Relaxed structures from a DFT study of a Si vacancy near the interface of SiO2 on 4H-SiC(11-20)

They can include metastable forms and reference structures, such as a clean host or a free molecule. Learned potentials proposed many of the starting structures, and made any amorphous part.

A periodic cell (C80H4O57Si105), relaxed in r2SCAN:
246
Lattice="10.6618 0 0 0 10.0772 0 0.455 0.5969 26.1351" pbc="T T T"
C 8.082 2.17 0.531
Si 2.771 0.207 0.615
C 2.8 2.133 0.594
C 4.519 7.132 0.644
C 6.385 9.587 0.599
Si 8.089 0.267 0.714
Si 4.551 5.245 0.728
Si 6.3 7.696 0.679
Si 0.995 2.686 0.779
Si 6.315 2.796 0.791
C 0.91 4.582 0.799
Si 9.893 5.402 0.817
C 9.993 7.272 0.782
C 1.054 9.561 0.762
C 6.324 4.672 0.86
Si 1.139 7.717 0.914
Si 5.418 0.201 2.132
Si 8.987 2.777 2.149
Si 0.099 0.217 2.229
Si 3.682 2.724 2.195
Si 3.729 7.777 2.239
C 3.649 9.669 2.177
C 8.99 9.707 2.227
C 0.092 2.104 2.27
C 5.444 2.094 2.27
C 3.679 4.617 2.26
C 8.983 4.685 2.295
Si 1.899 5.208 2.304
Si 8.969 7.83 2.275
Si 7.202 5.329 2.38
C 1.977 7.078 2.39
C 7.118 7.252 2.358
C 6.182 7.963 3.392
C 6.305 9.488 3.629
Si 2.789 0.198 3.739
Si 8.078 0.19 3.746
C 2.777 2.09 3.739
C 8.1 2.098 3.726
C 4.804 7.237 3.722
Si 0.994 2.716 3.8
Si 6.339 2.719 3.801
C 0.994 4.598 3.828
Si 9.877 5.245 3.832
Si 4.622 5.287 3.788
C 9.858 7.148 3.807
Si 1.019 7.756 3.837
C 1.012 9.642 3.76
C 6.35 4.623 3.868
Si 5.478 10.189 5.243
Si 0.13 0.191 5.301
C 5.469 2.026 5.304
C 0.116 2.081 5.329
Si 3.691 2.689 5.282
Si 8.991 2.701 5.301
C 3.699 4.595 5.305
Si 1.921 5.216 5.338
C 1.964 7.114 5.324
Si 3.772 7.75 5.273
Si 9.039 7.805 5.344
C 3.687 9.625 5.278
C 9.007 9.659 5.286
C 8.992 4.605 5.357
Si 7.189 5.224 5.458
Si 6.472 7.586 6.749
Si 2.807 0.166 6.825
Si 8.126 0.158 6.836
C 8.123 2.047 6.846
C 2.8 2.062 6.826
C 4.638 7.074 6.801
C 6.381 9.528 6.778
C 1.024 9.619 6.838
Si 6.341 2.631 6.866
Si 1.021 2.688 6.863
C 6.323 4.492 6.931
C 1.028 4.577 6.872
Si 4.577 5.178 6.862
Si 9.913 5.205 6.871
C 9.923 7.103 6.852
Si 1.058 7.731 6.852
Si 5.476 10.175 8.347
C 5.461 1.997 8.395
C 10.797 2.05 8.405
Si 3.69 2.655 8.375
Si 9.02 2.666 8.389
C 3.692 4.548 8.397
C 9.032 4.552 8.4
Si 1.923 5.189 8.407
Si 7.252 5.159 8.42
C 1.942 7.086 8.383
C 7.285 7.053 8.368
Si 3.73 7.702 8.353
Si 9.043 7.709 8.395
C 3.693 9.584 8.358
C 9.023 9.598 8.374
Si 10.8 10.234 8.387
C 2.796 2.031 9.903
C 8.129 2.037 9.927
Si 6.349 2.644 9.938
C 1.038 4.555 9.947
Si 4.594 5.174 9.928
Si 9.927 5.184 9.929
C 4.608 7.068 9.887
C 9.944 7.081 9.921
Si 1.053 7.708 9.926
Si 6.383 7.693 9.896
C 1.025 9.599 9.925
C 6.36 9.579 9.904
Si 2.805 10.215 9.908
Si 8.134 10.219 9.914
Si 1.023 2.667 9.952
C 6.365 4.536 9.951
Si 3.678 2.651 11.437
C 7.293 7.073 11.435
Si 3.719 7.685 11.422
C 3.689 9.574 11.448
Si 5.454 10.219 11.447
C 5.453 2.033 11.484
C 10.783 2.055 11.514
Si 9.012 2.665 11.466
C 3.706 4.535 11.465
C 9.044 4.553 11.461
Si 1.94 5.185 11.482
Si 7.266 5.175 11.473
C 1.944 7.079 11.458
Si 9.064 7.708 11.459
C 9.018 9.595 11.452
Si 10.794 10.233 11.473
C 2.745 2.008 12.918
C 4.661 7.009 12.897
Si 6.396 7.711 12.95
C 8.093 2.021 12.997
Si 6.339 2.66 13.042
C 6.387 4.543 13.029
Si 4.607 5.131 13.009
Si 9.96 5.205 12.976
C 9.965 7.088 13.005
Si 1.085 7.718 13.012
C 1.009 9.595 13.009
C 6.316 9.601 12.984
Si 2.776 10.206 12.987
Si 8.094 10.201 12.986
Si 1.028 2.7 13.069
C 1.091 4.597 13.055
Si 3.576 2.568 14.445
Si 8.981 2.707 14.446
Si 3.868 7.653 14.398
C 9.046 4.586 14.484
Si 7.295 5.274 14.505
C 7.272 7.134 14.502
C 2.084 7.181 14.536
Si 9.031 7.677 14.53
C 3.732 9.495 14.479
C 8.997 9.533 14.467
Si 10.706 10.194 14.513
C 5.363 2.013 14.572
C 10.725 2.013 14.595
C 3.733 4.473 14.595
Si 2.001 5.301 14.606
Si 5.459 10.194 14.58
H 8.505 9.911 15.371
H 2.873 2.056 15.637
O 4.768 7.235 15.735
O 0.969 5.029 15.835
O 6.21 9.439 15.836
O 3.07 9.454 15.806
O 5.476 2.669 15.886
O 6.445 4.982 15.87
Si 10.024 5.289 15.922
O 9.711 6.9 15.857
O 0.57 9.445 15.866
O 8.446 2.317 15.965
O 0.334 2.402 16.009
Si 4.995 4.262 15.997
Si 6.304 7.792 15.976
Si 1.792 8.385 15.963
Si 9.674 2.782 16.951
O 9.602 4.403 17.225
O 4.358 4.608 17.428
O 6.944 7.461 17.437
O 1.651 7.593 17.354
O 9.647 2.05 18.357
Si 7.152 8.109 18.923
Si 4.542 4.31 18.997
Si 1.705 7.807 18.952
O 8.589 8.87 18.987
O 5.842 9.041 19.132
O 3.272 8.09 19.226
O 3.932 2.874 19.326
O 0.6 8.929 19.348
O 6.11 4.325 19.366
O 3.767 10.482 19.627
O 1.383 6.485 19.839
Si 9.294 2.117 19.93
O 3.761 5.394 19.882
Si 4.401 9.044 19.858
Si 9.812 9.214 20.015
O 7.747 2.465 20.187
O 7.175 7.083 20.166
Si 3.284 1.763 20.268
O 1.683 1.951 20.275
O 9.658 0.665 20.489
O 10.162 3.218 20.73
Si 6.857 3.714 20.668
Si 2.463 5.721 20.786
Si 0.983 2.98 21.309
O 1.773 4.388 21.364
O 7.72 4.88 21.362
O 9.717 8.404 21.404
O 4.587 8.658 21.415
Si 7.152 6.366 21.616
O 3.687 1.806 21.831
O 5.766 3.281 21.756
O 2.994 6.626 22.026
O 5.633 6.372 22.192
Si 4.384 7.385 22.392
Si 4.975 2.239 22.682
O 0.99 2.337 22.804
O 8.078 7.037 22.759
Si 8.971 8.38 22.831
O 5.893 0.961 22.974
O 7.992 9.627 23.125
Si 7.184 0.708 23.915
O 8.053 2.083 23.936
O 4.359 7.923 23.912
O 10.103 8.303 23.993
O 4.519 2.932 24.057
O 10.02 3.823 24.056
Si 0.837 3.181 24.173
O 2.207 4.068 24.346
O 7.568 4.62 24.469
Si 8.622 3.358 24.759
Si 3.62 3.712 25.132
Si 3.915 8.394 25.379
Si 10.263 9.017 25.428
O 6.45 10.512 25.363
O 4.306 5.138 25.542
Si 7.758 5.848 25.545
O 7.46 7.476 25.514
O 0.932 9.989 25.541
O 3.83 10.035 25.471
O 9.121 10.166 25.528
O 0.739 2.501 25.645
O 9.368 5.686 25.704
O 2.428 7.786 25.722
H 5.997 2.964 25.76
H 1.88 5.577 26.057

A periodic cell (C80H4O57Si105, charge -1, net moment 3 μB), relaxed in r2SCAN:
246
Lattice="10.6618 0 0 0 10.0772 0 0.455 0.5969 26.1351" pbc="T T T"
C 8.108 2.122 0.516
Si 2.812 0.163 0.616
C 2.826 2.085 0.578
Si 6.349 7.633 0.644
C 6.416 9.531 0.597
Si 8.12 0.214 0.709
Si 4.576 5.196 0.723
C 4.555 7.085 0.65
C 10.072 7.232 0.733
C 1.096 9.523 0.746
Si 1.024 2.645 0.771
Si 6.331 2.735 0.764
C 0.931 4.539 0.775
C 6.336 4.601 0.814
Si 9.915 5.367 0.788
Si 1.188 7.678 0.879
Si 9.027 2.739 2.137
C 7.36 7.068 2.063
Si 5.454 0.144 2.151
Si 0.134 0.176 2.219
C 5.461 2.049 2.244
Si 3.703 2.674 2.18
C 3.686 4.55 2.235
Si 3.749 7.725 2.247
Si 9.042 7.781 2.234
C 3.678 9.625 2.186
C 9.027 9.667 2.217
C 0.128 2.06 2.26
C 9.03 4.623 2.268
Si 1.918 5.172 2.286
Si 7.244 5.255 2.316
C 1.989 7.041 2.361
Si 2.809 0.166 3.744
Si 8.129 0.184 3.747
C 2.8 2.06 3.738
C 8.148 2.094 3.715
C 6.358 9.77 3.704
Si 1.02 2.685 3.792
Si 6.356 2.674 3.778
C 1.022 4.566 3.817
C 6.351 4.575 3.813
Si 4.583 5.204 3.784
Si 9.911 5.217 3.802
C 4.464 7.045 3.783
C 9.925 7.118 3.778
Si 1.044 7.719 3.82
C 1.034 9.611 3.761
Si 5.471 0.145 5.268
Si 0.136 0.166 5.303
C 0.136 2.057 5.325
C 5.463 2.058 5.32
Si 3.691 2.68 5.293
Si 9.024 2.693 5.284
C 3.688 4.563 5.324
C 9.025 4.572 5.328
Si 1.92 5.207 5.337
Si 7.243 5.21 5.332
Si 3.71 7.726 5.311
Si 9.016 7.738 5.296
C 3.689 9.613 5.295
C 9.019 9.627 5.295
C 1.918 7.102 5.359
C 7.332 7.041 5.456
Si 2.801 0.165 6.833
Si 8.126 0.168 6.829
C 2.796 2.058 6.838
C 8.128 2.064 6.835
Si 6.351 7.73 6.834
C 6.35 9.615 6.833
Si 1.02 2.686 6.859
Si 6.347 2.682 6.851
C 1.023 4.574 6.874
C 6.35 4.564 6.871
Si 4.582 5.202 6.85
Si 9.908 5.214 6.853
C 4.581 7.097 6.854
C 9.921 7.109 6.857
Si 1.028 7.727 6.871
C 1.022 9.616 6.853
C 5.458 2.059 8.399
C 10.787 2.065 8.408
Si 3.682 2.683 8.374
Si 9.011 2.69 8.378
C 3.689 4.572 8.396
C 9.019 4.579 8.393
Si 1.915 5.206 8.402
Si 7.242 5.21 8.39
C 1.919 7.102 8.408
C 7.243 7.105 8.399
Si 3.695 7.721 8.378
Si 9.019 7.726 8.38
C 3.684 9.61 8.382
C 9.012 9.617 8.38
Si 5.461 10.242 8.372
Si 10.789 10.247 8.386
C 2.786 2.056 9.91
C 8.119 2.064 9.926
Si 1.012 2.688 9.948
Si 6.342 2.686 9.936
C 1.027 4.576 9.948
C 6.359 4.574 9.94
Si 4.583 5.202 9.927
Si 9.913 5.209 9.919
C 4.588 7.096 9.912
C 9.919 7.104 9.925
Si 1.029 7.728 9.932
Si 6.363 7.727 9.92
C 1.011 9.62 9.936
C 6.344 9.616 9.924
Si 2.79 10.24 9.916
Si 8.121 10.245 9.914
Si 3.666 2.678 11.437
Si 3.701 7.711 11.433
C 5.442 2.066 11.488
C 10.771 2.079 11.518
Si 9 2.69 11.461
C 3.694 4.561 11.469
C 9.032 4.578 11.461
Si 1.927 5.208 11.479
Si 7.254 5.206 11.466
C 1.926 7.103 11.468
C 7.277 7.103 11.454
Si 9.047 7.734 11.459
C 3.675 9.602 11.462
C 9.004 9.621 11.459
Si 5.441 10.25 11.457
Si 10.78 10.257 11.475
C 2.733 2.034 12.923
C 4.646 7.035 12.911
C 8.081 2.047 13
Si 6.327 2.687 13.042
C 6.376 4.57 13.027
Si 4.594 5.158 13.008
Si 9.946 5.23 12.973
C 9.95 7.113 13.011
Si 1.07 7.742 13.015
Si 6.381 7.738 12.959
C 0.996 9.619 13.018
C 6.302 9.629 12.996
Si 2.763 10.231 12.994
Si 8.082 10.226 12.989
Si 1.015 2.724 13.066
C 1.078 4.621 13.057
Si 3.563 2.593 14.445
Si 8.969 2.731 14.446
Si 3.855 7.679 14.407
C 9.033 4.611 14.485
Si 7.282 5.3 14.503
C 2.071 7.206 14.541
C 7.258 7.16 14.51
Si 9.018 7.702 14.532
C 3.718 9.521 14.489
C 8.984 9.557 14.474
Si 10.694 10.216 14.518
C 5.352 2.038 14.573
C 10.714 2.036 14.594
C 3.721 4.497 14.598
Si 1.987 5.325 14.605
Si 5.446 10.22 14.585
H 8.492 9.935 15.377
H 2.868 2.081 15.642
O 4.755 7.262 15.747
O 0.957 5.054 15.836
O 3.055 9.477 15.817
O 6.195 9.466 15.846
O 5.467 2.693 15.889
O 6.431 5.006 15.87
Si 10.011 5.313 15.921
O 9.698 6.924 15.862
O 0.556 9.466 15.874
O 8.441 2.341 15.97
O 0.329 2.429 16.006
Si 4.983 4.285 15.996
Si 6.293 7.818 15.979
Si 1.779 8.405 15.966
Si 9.673 2.805 16.949
O 9.594 4.426 17.227
O 4.35 4.618 17.433
O 6.944 7.484 17.433
O 1.653 7.601 17.352
O 9.664 2.065 18.35
Si 7.17 8.123 18.919
Si 4.554 4.283 18.992
Si 1.735 7.797 18.95
O 8.615 8.874 18.976
O 5.865 9.062 19.142
O 3.314 8.045 19.207
O 3.985 2.824 19.295
O 6.124 4.312 19.348
O 0.637 8.926 19.351
O 3.723 10.44 19.616
O 1.407 6.478 19.84
Si 9.312 2.114 19.924
O 3.761 5.337 19.899
Si 4.415 9.028 19.853
Si 9.842 9.21 20.007
O 7.198 7.079 20.143
O 7.761 2.446 20.17
Si 3.301 1.745 20.254
O 1.708 1.982 20.257
O 9.692 0.662 20.472
O 10.173 3.212 20.732
Si 6.871 3.697 20.651
Si 2.475 5.708 20.8
Si 0.994 2.977 21.315
O 7.744 4.865 21.323
O 1.761 4.396 21.39
O 9.743 8.397 21.387
O 4.604 8.647 21.408
Si 7.183 6.351 21.591
O 5.785 3.264 21.74
O 3.722 1.777 21.808
O 3.025 6.618 22.024
O 5.662 6.358 22.158
Si 4.419 7.372 22.391
Si 5.006 2.214 22.673
O 8.125 7.005 22.721
O 1.011 2.305 22.793
Si 9.001 8.358 22.822
O 5.929 0.942 22.962
O 8.007 9.592 23.106
Si 7.216 0.677 23.914
O 8.101 2.042 23.911
O 4.422 7.905 23.904
O 4.539 2.906 24.037
O 10.05 3.792 24.048
O 10.145 8.286 23.964
Si 0.863 3.144 24.172
O 2.234 4.024 24.33
O 7.598 4.571 24.43
Si 8.651 3.318 24.753
Si 3.645 3.673 25.13
O 7.402 7.42 25.399
Si 3.976 8.357 25.384
Si 10.311 8.983 25.413
O 6.487 10.491 25.358
O 4.321 5.104 25.526
Si 7.757 5.809 25.507
O 0.971 9.97 25.521
O 3.885 9.998 25.472
O 9.15 10.115 25.514
O 0.763 2.46 25.636
H 6.026 2.885 25.731
O 9.37 5.672 25.682
O 2.483 7.754 25.688
H 1.916 5.535 26.042

A periodic cell (C80H4O57Si105, net moment 4 μB), relaxed in r2SCAN:
246
Lattice="10.6618 0 0 0 10.0772 0 0.455 0.5969 26.1351" pbc="T T T"
C 8.113 2.12 0.509
Si 2.81 0.166 0.603
C 2.83 2.083 0.571
C 4.558 7.084 0.639
Si 6.34 7.64 0.595
C 6.418 9.535 0.581
Si 8.126 0.218 0.697
Si 6.338 2.732 0.749
Si 4.576 5.192 0.71
C 10.077 7.229 0.724
C 1.097 9.522 0.741
Si 1.026 2.641 0.757
C 0.935 4.536 0.766
C 6.338 4.599 0.799
Si 9.922 5.362 0.773
Si 1.194 7.678 0.87
C 7.396 7.048 1.995
Si 5.446 0.16 2.126
Si 9.032 2.737 2.125
Si 0.139 0.178 2.213
C 5.466 2.061 2.241
Si 3.698 2.672 2.172
C 3.685 4.547 2.225
Si 3.742 7.736 2.222
Si 9.077 7.789 2.22
C 3.678 9.63 2.178
C 9.025 9.67 2.215
C 0.131 2.06 2.252
C 9.035 4.621 2.259
Si 1.915 5.166 2.279
Si 7.251 5.228 2.295
C 1.99 7.038 2.36
Si 2.809 0.17 3.741
Si 8.149 0.206 3.748
C 2.801 2.061 3.734
C 8.148 2.11 3.712
C 6.355 9.835 3.701
Si 1.02 2.684 3.789
Si 6.356 2.687 3.777
C 1.022 4.566 3.812
C 6.35 4.605 3.81
Si 4.562 5.188 3.781
Si 9.912 5.213 3.8
C 4.409 7.032 3.778
C 9.922 7.118 3.774
Si 1.046 7.721 3.82
C 1.035 9.611 3.757
Si 0.142 0.17 5.305
Si 5.46 0.167 5.287
C 0.138 2.058 5.322
C 5.464 2.074 5.317
Si 3.683 2.681 5.296
Si 9.028 2.694 5.29
C 3.684 4.562 5.324
C 9.03 4.571 5.328
Si 1.914 5.204 5.34
Si 7.251 5.192 5.349
Si 3.693 7.734 5.328
Si 9.04 7.747 5.304
C 3.688 9.618 5.293
C 9.019 9.632 5.293
C 1.91 7.101 5.358
C 7.359 7.028 5.505
Si 2.798 0.169 6.841
Si 8.128 0.173 6.837
C 2.796 2.06 6.838
C 8.129 2.066 6.834
C 6.349 9.62 6.832
Si 1.02 2.686 6.865
Si 6.348 2.683 6.862
C 1.023 4.574 6.874
C 6.349 4.563 6.875
Si 4.579 5.2 6.856
Si 9.91 5.211 6.862
C 4.58 7.098 6.852
C 9.92 7.109 6.861
Si 1.028 7.73 6.879
Si 6.343 7.738 6.862
C 1.021 9.617 6.852
C 5.458 2.06 8.4
C 10.787 2.066 8.408
Si 3.681 2.685 8.381
Si 9.012 2.691 8.386
C 3.689 4.573 8.396
C 9.019 4.58 8.394
Si 1.914 5.206 8.409
Si 7.242 5.208 8.402
C 1.917 7.102 8.409
C 7.244 7.104 8.402
Si 3.692 7.724 8.387
Si 9.02 7.729 8.392
C 3.683 9.612 8.382
C 9.011 9.618 8.381
Si 5.458 10.246 8.383
Si 10.789 10.25 8.393
C 2.786 2.058 9.91
C 8.118 2.066 9.928
Si 6.342 2.686 9.945
C 1.026 4.577 9.949
C 6.358 4.575 9.942
Si 4.582 5.202 9.934
Si 9.913 5.209 9.928
C 4.587 7.097 9.912
C 9.918 7.105 9.927
Si 1.028 7.729 9.94
Si 6.36 7.729 9.931
C 1.01 9.621 9.937
C 6.343 9.618 9.925
Si 2.788 10.242 9.924
Si 8.121 10.247 9.922
Si 1.011 2.689 9.955
Si 3.665 2.68 11.444
Si 3.7 7.713 11.44
C 5.442 2.067 11.49
C 10.771 2.08 11.518
Si 9 2.692 11.468
C 3.693 4.562 11.47
C 9.032 4.58 11.463
Si 1.926 5.21 11.486
Si 7.254 5.207 11.474
C 1.925 7.104 11.469
C 7.276 7.104 11.456
Si 9.047 7.735 11.467
C 3.674 9.603 11.464
C 9.003 9.622 11.46
Si 5.439 10.252 11.465
Si 10.779 10.258 11.482
C 2.733 2.035 12.925
C 4.645 7.036 12.912
C 8.081 2.048 13.001
Si 6.327 2.688 13.048
C 6.375 4.571 13.03
Si 4.594 5.159 13.015
Si 9.946 5.231 12.98
C 9.949 7.114 13.013
Si 1.069 7.744 13.021
Si 6.38 7.739 12.966
C 0.995 9.62 13.02
C 6.302 9.63 12.998
Si 2.761 10.233 13
Si 8.08 10.228 12.995
Si 1.015 2.725 13.072
C 1.077 4.622 13.059
Si 3.853 7.68 14.411
Si 3.563 2.594 14.451
Si 8.97 2.732 14.45
C 9.033 4.611 14.488
Si 7.282 5.301 14.508
C 2.07 7.206 14.542
C 7.258 7.16 14.512
Si 9.017 7.703 14.539
C 3.717 9.522 14.492
C 8.984 9.559 14.477
Si 10.693 10.218 14.523
C 5.352 2.04 14.577
C 10.714 2.037 14.597
C 3.72 4.498 14.6
Si 1.987 5.326 14.611
Si 5.445 10.222 14.592
H 8.491 9.936 15.381
H 2.864 2.08 15.644
O 4.755 7.261 15.748
O 0.956 5.054 15.839
O 3.055 9.477 15.819
O 6.195 9.465 15.848
O 5.464 2.694 15.892
O 6.431 5.007 15.872
Si 10.01 5.313 15.927
O 9.698 6.924 15.864
O 0.555 9.466 15.877
O 8.44 2.34 15.971
O 0.329 2.43 16.006
Si 4.982 4.287 16
Si 6.292 7.817 15.983
Si 1.778 8.405 15.97
Si 9.672 2.803 16.953
O 9.592 4.424 17.231
O 4.346 4.621 17.434
O 6.944 7.481 17.435
O 1.655 7.597 17.353
O 9.664 2.058 18.351
Si 7.173 8.126 18.917
Si 4.554 4.276 18.991
Si 1.739 7.79 18.951
O 8.62 8.873 18.97
O 5.867 9.066 19.14
O 3.322 8.026 19.207
O 4.008 2.804 19.283
O 6.125 4.318 19.348
O 0.646 8.925 19.351
O 3.704 10.424 19.617
O 1.405 6.475 19.843
Si 4.415 9.021 19.846
Si 9.309 2.106 19.923
O 3.752 5.312 19.909
Si 9.847 9.207 19.998
O 7.201 7.086 20.147
Si 3.301 1.74 20.24
O 1.71 1.997 20.242
O 7.757 2.438 20.169
O 9.693 0.656 20.475
Si 6.874 3.695 20.644
O 10.165 3.205 20.736
Si 2.469 5.702 20.803
Si 0.99 2.978 21.306
O 7.75 4.86 21.319
O 1.744 4.401 21.409
O 9.744 8.388 21.379
O 4.61 8.642 21.404
Si 7.188 6.345 21.585
O 5.792 3.267 21.742
O 3.719 1.779 21.799
O 3.027 6.612 22.027
O 5.67 6.35 22.162
Si 4.424 7.364 22.377
Si 5.005 2.212 22.656
O 8.13 6.992 22.726
O 1.012 2.294 22.785
Si 9.005 8.345 22.807
O 5.926 0.936 22.95
O 8.009 9.577 23.111
Si 7.213 0.67 23.892
O 8.108 2.027 23.907
O 4.429 7.899 23.897
O 4.545 2.892 24.035
O 10.056 3.791 24.047
O 10.149 8.277 23.957
Si 0.867 3.135 24.157
O 2.235 4.02 24.329
O 7.599 4.558 24.421
Si 8.658 3.307 24.733
Si 3.648 3.668 25.113
O 6.486 10.492 25.348
O 7.407 7.415 25.383
Si 3.973 8.356 25.363
Si 10.32 8.981 25.394
O 4.325 5.098 25.52
Si 7.762 5.801 25.482
O 0.98 9.964 25.513
O 3.885 9.996 25.467
O 9.158 10.107 25.516
O 0.766 2.454 25.628
H 6.025 2.874 25.725
O 9.371 5.677 25.673
O 2.487 7.747 25.685
H 1.92 5.531 26.033

A periodic cell (C80H4O57Si105, charge +2), relaxed in r2SCAN:
246
Lattice="10.6618 0 0 0 10.0772 0 0.455 0.5969 26.1351" pbc="T T T"
C 8.104 2.128 0.529
Si 2.82 0.139 0.623
C 2.829 2.063 0.593
C 6.436 9.53 0.615
Si 8.134 0.235 0.706
Si 4.579 5.177 0.728
C 4.563 7.066 0.731
Si 1.014 2.625 0.752
Si 6.342 2.731 0.788
C 0.922 4.526 0.776
Si 9.914 5.353 0.788
C 10.031 7.227 0.755
Si 6.338 7.665 0.756
C 1.097 9.508 0.768
C 6.347 4.623 0.857
Si 1.172 7.669 0.893
Si 9.01 2.742 2.127
Si 5.485 0.086 2.164
Si 0.137 0.188 2.218
Si 3.695 2.63 2.186
C 3.666 4.537 2.236
C 3.702 9.577 2.234
C 9.026 9.675 2.231
C 5.468 1.993 2.275
C 0.111 2.066 2.257
C 9.005 4.646 2.279
Si 1.886 5.143 2.281
Si 3.685 7.679 2.286
Si 9.084 7.807 2.257
Si 7.233 5.267 2.362
C 1.968 7.013 2.39
C 7.193 7.213 2.462
Si 2.799 0.163 3.748
C 2.785 2.048 3.737
C 8.112 2.092 3.719
C 6.42 9.379 3.728
Si 8.177 0.2 3.763
Si 1 2.678 3.791
Si 6.331 2.669 3.784
C 1.005 4.557 3.815
C 6.301 4.596 3.814
Si 4.519 5.121 3.778
Si 9.907 5.218 3.807
C 9.921 7.124 3.784
Si 1.026 7.728 3.824
C 6.81 7.901 3.765
C 1.029 9.613 3.762
C 7.17 7.227 5.084
Si 0.144 0.186 5.314
C 5.465 2.022 5.296
C 0.117 2.071 5.32
Si 3.68 2.652 5.286
Si 9.003 2.707 5.299
C 3.666 4.571 5.32
C 8.993 4.606 5.316
Si 1.883 5.187 5.344
Si 7.221 5.251 5.289
C 1.895 7.085 5.34
Si 3.626 7.724 5.338
Si 9.05 7.773 5.294
C 3.705 9.586 5.264
C 9.024 9.643 5.302
Si 5.493 10.186 5.288
Si 2.798 0.164 6.848
C 2.792 2.059 6.822
C 8.124 2.079 6.834
Si 6.351 2.692 6.846
C 6.352 4.606 6.831
C 4.59 7.096 6.782
C 9.882 7.111 6.832
Si 6.352 7.77 6.786
C 1.022 9.62 6.843
C 6.358 9.631 6.835
Si 8.135 0.191 6.855
Si 1.007 2.688 6.868
C 1.005 4.577 6.868
Si 4.574 5.201 6.855
Si 9.89 5.211 6.864
Si 1.008 7.737 6.876
C 7.24 7.113 8.314
C 5.459 2.08 8.379
C 10.786 2.072 8.402
Si 3.679 2.691 8.38
Si 9.011 2.7 8.396
C 3.683 4.581 8.377
C 9.012 4.587 8.386
Si 1.905 5.21 8.409
Si 7.24 5.217 8.388
C 1.909 7.108 8.383
Si 3.683 7.735 8.371
Si 9.014 7.743 8.388
C 3.688 9.618 8.366
C 9.014 9.628 8.376
Si 5.461 10.262 8.386
Si 10.791 10.259 8.403
C 2.787 2.065 9.897
C 8.118 2.075 9.921
Si 6.344 2.699 9.943
C 1.024 4.585 9.939
C 6.356 4.588 9.919
Si 4.579 5.208 9.929
Si 9.911 5.217 9.929
C 4.586 7.103 9.874
C 9.914 7.113 9.907
Si 1.025 7.738 9.939
Si 6.359 7.739 9.893
C 1.012 9.628 9.928
C 6.345 9.627 9.908
Si 2.789 10.251 9.926
Si 8.122 10.258 9.929
Si 1.011 2.697 9.96
Si 3.668 2.688 11.443
C 7.273 7.114 11.418
Si 3.699 7.722 11.429
C 5.445 2.076 11.476
C 10.773 2.088 11.511
Si 9.002 2.7 11.473
C 3.693 4.571 11.457
C 9.03 4.588 11.453
Si 1.926 5.217 11.487
Si 7.253 5.217 11.466
C 1.924 7.111 11.454
Si 9.045 7.745 11.463
C 3.677 9.611 11.45
C 9.005 9.63 11.453
Si 5.442 10.261 11.463
Si 10.78 10.267 11.486
C 2.736 2.043 12.915
C 4.644 7.044 12.891
C 8.085 2.056 12.995
Si 6.331 2.697 13.046
C 6.376 4.58 13.014
Si 4.595 5.167 13.014
Si 9.947 5.239 12.98
C 9.948 7.122 12.999
Si 6.379 7.748 12.953
Si 1.069 7.752 13.022
C 0.997 9.628 13.012
C 6.304 9.638 12.987
Si 2.763 10.241 12.999
Si 8.082 10.237 12.997
Si 1.018 2.733 13.074
C 1.078 4.63 13.051
Si 3.567 2.601 14.45
Si 3.853 7.687 14.402
Si 8.973 2.738 14.452
C 9.034 4.618 14.482
Si 7.285 5.308 14.503
C 2.071 7.214 14.536
C 7.258 7.167 14.498
Si 9.016 7.71 14.536
C 3.72 9.529 14.485
C 8.986 9.566 14.472
Si 10.696 10.225 14.527
C 5.356 2.047 14.571
C 10.72 2.044 14.594
C 3.722 4.506 14.597
Si 1.99 5.334 14.612
Si 5.447 10.228 14.592
H 8.493 9.942 15.377
H 2.859 2.081 15.634
O 4.756 7.261 15.73
O 0.956 5.06 15.833
O 3.061 9.483 15.81
O 6.199 9.467 15.84
O 5.464 2.698 15.884
O 6.432 5.012 15.861
Si 10.01 5.318 15.928
O 9.698 6.93 15.855
O 0.56 9.467 15.873
O 8.445 2.342 15.968
O 0.333 2.438 15.999
Si 4.985 4.291 16.008
Si 6.29 7.82 15.985
Si 1.786 8.411 15.979
Si 9.677 2.805 16.954
O 9.591 4.426 17.226
O 4.361 4.619 17.447
O 6.926 7.481 17.442
O 1.673 7.609 17.364
O 9.679 2.056 18.349
Si 7.16 8.113 18.934
Si 4.558 4.267 19.006
Si 1.736 7.78 18.97
O 8.608 8.856 18.979
O 5.854 9.047 19.176
O 4.052 2.776 19.283
O 3.316 8.004 19.256
O 6.122 4.345 19.39
O 0.635 8.907 19.371
O 3.689 10.403 19.671
Si 9.31 2.098 19.918
O 3.725 5.272 19.934
O 1.393 6.462 19.858
Si 4.407 9.004 19.889
Si 9.834 9.196 20.004
Si 3.307 1.744 20.246
O 1.721 2.026 20.237
O 7.759 2.443 20.157
O 7.199 7.082 20.179
O 9.683 0.647 20.478
O 10.156 3.193 20.749
Si 6.889 3.696 20.659
Si 2.451 5.693 20.823
Si 0.984 2.981 21.308
O 7.762 4.855 21.359
O 9.712 8.383 21.395
O 1.715 4.41 21.461
O 4.61 8.629 21.455
Si 7.181 6.335 21.61
O 3.707 1.81 21.814
O 5.836 3.238 21.78
O 3.02 6.597 22.057
O 5.663 6.321 22.192
Si 4.421 7.336 22.402
Si 5.003 2.206 22.664
O 1.007 2.28 22.79
O 8.09 6.996 22.788
Si 8.984 8.34 22.82
O 5.879 0.903 23.002
O 8.003 9.575 23.168
Si 7.179 0.659 23.916
O 8.052 2.032 23.948
O 4.448 7.839 23.956
O 10.131 8.264 23.98
O 4.558 2.889 24.059
O 10.041 3.771 24.064
Si 0.856 3.115 24.154
O 2.223 4.005 24.369
O 7.576 4.577 24.471
Si 8.635 3.313 24.733
Si 3.648 3.657 25.116
Si 3.971 8.328 25.394
Si 10.309 8.983 25.396
O 6.482 10.47 25.399
Si 7.781 5.806 25.535
O 1.005 9.92 25.537
O 3.893 9.964 25.502
O 9.189 10.143 25.539
O 0.759 2.428 25.634
O 4.321 5.087 25.555
O 7.512 7.445 25.624
O 9.389 5.648 25.682
O 2.489 7.716 25.738
H 6.007 2.929 25.761
H 1.895 5.523 26.036
